Relaxed surfaces of Ca2GeO4 (Pnma)

Miller indices refer to the conventional cell with roughly a = 11.4 Å, b = 6.7 Å, c = 5.2 Å. A slab's termination, or an adsorbate's site, needn't be the most stable one. Unless it was free, the lattice is the bulk crystal's, which may come from another functional.

A (100) slab (8 Ca, 4 Ge and 16 O atoms), relaxed in r2SCAN:
28
Lattice="5.2383 0 0 0 6.7777 0 0 0 25.7315" pbc="T T F"
Ca 2.761 5.083 7.849
O 3.679 0.217 8.219
O 3.679 3.172 8.219
Ge 3.018 1.694 8.931
O 1.3 1.694 9.132
O 1.454 5.083 9.539
Ca 0.013 0.043 10.041
Ca 0.013 3.346 10.041
O 3.784 1.694 10.558
O 3.976 5.083 11.054
Ge 2.24 5.083 11.169
O 1.474 3.69 11.924
O 1.474 6.477 11.924
Ca 2.566 1.694 12.497
Ca 5.185 5.083 13.234
O 4.093 0.301 13.808
O 4.093 3.088 13.808
Ge 4.859 1.694 14.563
O 1.357 1.694 14.677
O 1.165 5.083 15.173
Ca 2.632 3.431 15.69
Ca 2.632 6.735 15.69
O 4.073 1.694 16.193
O 3.919 5.083 16.6
Ge 0.398 5.083 16.8
O 1.06 3.606 17.512
O 1.06 6.561 17.512
Ca 0.141 1.694 17.882

A (121) slab (32 Ca, 16 Ge and 64 O atoms), relaxed in r2SCAN:
112
Lattice="12.4779 0 0 4.3982 11.7364 0 0 0 25.8682" pbc="T T F"
O 6.027 3.803 7.651
O 14.595 11.571 7.82
O 6.383 0.894 8.094
O 12.818 1.486 8.065
O 15.06 7.842 8.294
O 9.069 8.528 8.415
Ca 10.376 10.441 8.43
Ca 7.783 4.757 8.604
O 12.059 9.154 8.559
Ge 11.494 0.572 8.717
Ca 8.576 1.141 8.724
Ge 5.922 2.467 8.738
Ca 10.991 7.327 8.725
Ca 4.827 7.424 8.679
Ca 2.362 1.578 8.824
O 6.194 9.246 8.78
Ge 14.551 6.327 8.866
O 3.43 5.332 9.03
O 12.931 5.915 9.204
Ca 14.058 9.726 9.238
O 9.968 5.114 9.31
O 6.929 6.662 9.27
Ge 7.601 8.345 9.305
O 10.591 1.902 9.597
Ca 11.969 3.656 9.562
O 4.427 2.251 9.677
O 7.352 2.865 9.811
O 16.196 11.134 10.03
O 1.517 3.023 10.424
O 13.043 11.52 10.564
O 10.171 10.727 10.652
O 2.241 0.4 10.772
Ca 5.589 10.088 10.885
Ca 3.595 4.089 10.998
Ge 10.026 5.529 11.036
O 10.6 7.206 11.033
O 4.594 7.787 11.002
O 7.664 8.627 11.062
O 14.223 8.506 11.383
Ca 4.438 0.695 11.494
Ca 10.584 0.704 11.53
Ge 11.619 11.259 11.519
Ca 6.555 6.64 11.599
Ca 12.74 6.679 11.628
Ge 1.632 1.798 11.707
O 11.434 4.657 11.662
O 8.53 5.321 11.923
O 2.483 5.917 11.925
Ge 3.135 7.586 11.945
Ca 7.542 3.075 12.114
O 5.531 4.516 12.189
Ca 9.657 8.983 12.186
O 6.613 1.012 12.295
O 12.616 1.528 12.552
O 3.06 2.305 12.614
O 11.73 10.119 12.86
O 9.544 2.307 13.008
O 5.736 10.122 13.254
O 8.659 10.898 13.316
O 14.662 11.414 13.573
Ca 11.618 3.444 13.682
O 3.265 7.91 13.679
Ca 13.733 9.352 13.754
Ge 5.661 4.84 13.923
O 6.314 6.509 13.943
O 12.744 7.106 13.945
Ca 8.534 5.747 14.24
O 9.84 7.769 14.206
Ge 7.165 10.628 14.161
Ge 9.655 1.167 14.349
Ca 2.242 5.786 14.269
Ca 10.69 11.722 14.338
Ca 16.836 11.731 14.374
O 7.052 3.921 14.485
O 13.61 3.799 14.807
O 10.674 5.22 14.835
Ge 11.248 6.897 14.832
O 4.202 4.64 14.867
Ca 5.201 8.337 14.871
Ca 3.208 2.339 14.983
O 2.157 0.29 15.096
O 11.104 1.699 15.216
O 8.231 0.906 15.304
O 7.28 9.403 15.445
O 5.078 1.292 15.838
O 13.923 9.561 16.058
O 4.369 10.175 16.191
Ca 9.305 8.77 16.306
O 10.683 10.525 16.271
Ca 7.216 2.7 16.631
Ge 13.673 4.081 16.563
O 14.345 5.765 16.598
O 11.306 7.312 16.558
O 8.343 6.511 16.664
O 5.366 7.094 16.838
Ge 6.724 6.099 17.002
Ca 6.435 10.848 17.045
O 2.602 3.18 17.088
Ca 10.284 5.099 17.144
Ge 15.353 9.959 17.13
Ca 12.698 11.285 17.144
Ge 5.383 0.118 17.151
Ca 3.969 5.002 17.19
O 9.215 3.272 17.309
Ca 13.491 7.669 17.264
Ca 10.898 1.985 17.438
O 12.205 3.898 17.454
O 6.215 4.584 17.574
O 8.456 10.94 17.804
O 14.892 11.532 17.774
O 6.679 0.855 18.048
O 15.247 8.623 18.217

A (010) slab (16 Ca, 8 Ge and 32 O atoms), relaxed in r2SCAN:
56
Lattice="5.2383 0 0 0 11.3863 0 0 0 28.5753" pbc="T T F"
O 1.458 9.888 7.809
Ca 0.273 0.575 7.857
O 0.59 2.903 8.225
O 0.846 6.047 8.94
O 4.116 10.478 9.12
Ge 0.224 4.393 9.17
Ca 0.158 8.212 9.18
Ge 2.365 10.344 9.233
O 3.744 4.474 9.322
O 1.665 0.567 9.52
Ca 2.558 2.629 9.637
Ca 2.552 5.858 10.59
O 1.635 9.408 10.556
O 1.119 3.976 10.698
O 4.167 7.679 11.089
Ca 0.051 11.244 11.07
O 3.832 1.763 11.32
O 4.091 5.21 12.418
O 1.381 6.796 12.48
Ge 4.873 6.8 12.46
Ca 0.015 3.218 12.562
O 1.272 1.005 12.685
Ge 3.016 1.034 12.71
Ca 2.591 8.856 12.677
O 3.771 10.805 12.73
O 4.121 7.533 13.901
O 3.758 1.851 14.084
Ca 2.624 5.64 14.104
Ca 0.005 0.053 14.471
O 1.139 3.842 14.492
O 1.501 9.546 14.674
O 1.152 6.274 15.845
Ge 0.396 4.659 15.865
O 3.891 4.688 15.89
Ca 5.211 8.223 15.899
Ca 2.634 2.475 16.013
Ge 2.254 10.279 16.115
O 4 10.283 16.095
O 1.472 0.483 16.157
O 1.213 3.931 17.256
Ca 2.67 5.835 17.505
O 1.548 9.4 17.486
O 3.739 1.717 17.877
O 4.254 7.672 18.019
Ca 5.171 11.222 17.985
Ca 5.177 3.064 18.938
O 4.284 5.126 19.055
O 1.124 1.219 19.254
Ge 4.984 6.736 19.342
Ge 2.843 1.3 19.406
Ca 2.777 8.868 19.395
O 1.497 6.602 19.456
O 3.465 11.033 19.635
O 3.209 2.79 20.35
Ca 2.893 5.119 20.718
O 4.077 7.191 20.767

A (011) slab (24 Ca, 12 Ge and 48 O atoms), relaxed in r2SCAN:
84
Lattice="8.566 0 0 0 11.3863 0 0 0 27.5644" pbc="T T F"
O 2.549 6.714 7.433
Ca 4.523 7.349 7.672
O 6.648 11.308 7.719
O 4.473 9.33 8.627
O 8.498 7.497 8.738
Ca 6.221 2.04 8.75
O 4.221 3.529 8.832
Ge 1.545 6.828 8.818
Ge 5.86 10.433 8.939
Ca 1.979 3.223 8.979
O 8.468 2.18 9.138
O 1.154 5.185 9.494
O 5.197 6.196 9.512
Ca 7.487 5.727 9.707
Ca 2.991 10.888 9.741
O 5.028 0.452 9.778
O 0.793 10.792 9.798
Ge 4.778 4.549 10.143
O 2.304 7.613 10.25
Ge 0.445 1.02 10.341
O 6.502 9.557 10.368
O 6.37 3.865 10.516
O 2.121 1.624 10.611
Ca 0.125 8.866 10.651
Ca 4.576 8.124 10.82
O 3.717 4.655 11.551
O 7.938 0.973 11.75
Ca 1.653 5.788 11.677
O 8.052 6.748 11.656
O 3.734 10.1 11.771
Ca 5.796 11.269 11.794
Ca 2.999 2.4 12.609
Ca 7.279 3.115 12.591
O 5.423 7.489 12.826
O 0.981 3.781 12.917
O 1.095 9.404 12.888
O 5.216 1.816 13.05
Ge 7.012 6.748 13.052
Ge 2.668 10.167 13.147
O 2.236 0.446 13.635
O 6.586 5.095 13.56
Ca 4.32 5.582 13.768
Ca 8.529 11.275 13.796
O 2.047 6.14 13.929
O 6.263 10.788 14.004
Ge 1.615 4.474 14.417
Ge 5.837 1.054 14.512
O 7.633 7.51 14.514
O 3.302 9.474 14.647
O 7.426 1.796 14.739
O 3.188 3.711 14.676
Ca 1.284 8.093 14.956
Ca 5.57 8.808 14.973
O 0.549 4.407 15.793
Ca 7.054 5.576 15.77
O 4.912 6.666 15.815
Ca 2.63 0.095 15.887
O 4.797 1.055 15.908
O 0.566 10.348 16.013
Ca 8.273 2.431 16.744
Ca 4.158 3.173 16.914
O 2.162 7.317 16.954
O 6.48 9.558 17.048
O 6.347 3.864 17.196
Ge 3.838 6.713 17.224
O 1.979 1.92 17.314
Ge 8.071 10.242 17.421
O 3.49 5.099 17.766
Ca 1.292 5.195 17.823
O 7.822 6.145 17.786
Ca 5.362 0.034 17.858
O 7.652 0.503 18.052
O 3.129 10.878 18.07
O 4.381 7.874 18.426
Ge 6.989 4.74 18.625
Ca 2.304 8.916 18.586
Ge 2.738 1.135 18.746
O 0.062 9.222 18.732
O 4.351 1.804 18.826
Ca 6.628 7.733 18.814
O 8.376 3.637 18.938
O 6.201 5.615 19.845
Ca 8.326 1.656 19.893
O 1.734 1.021 20.131
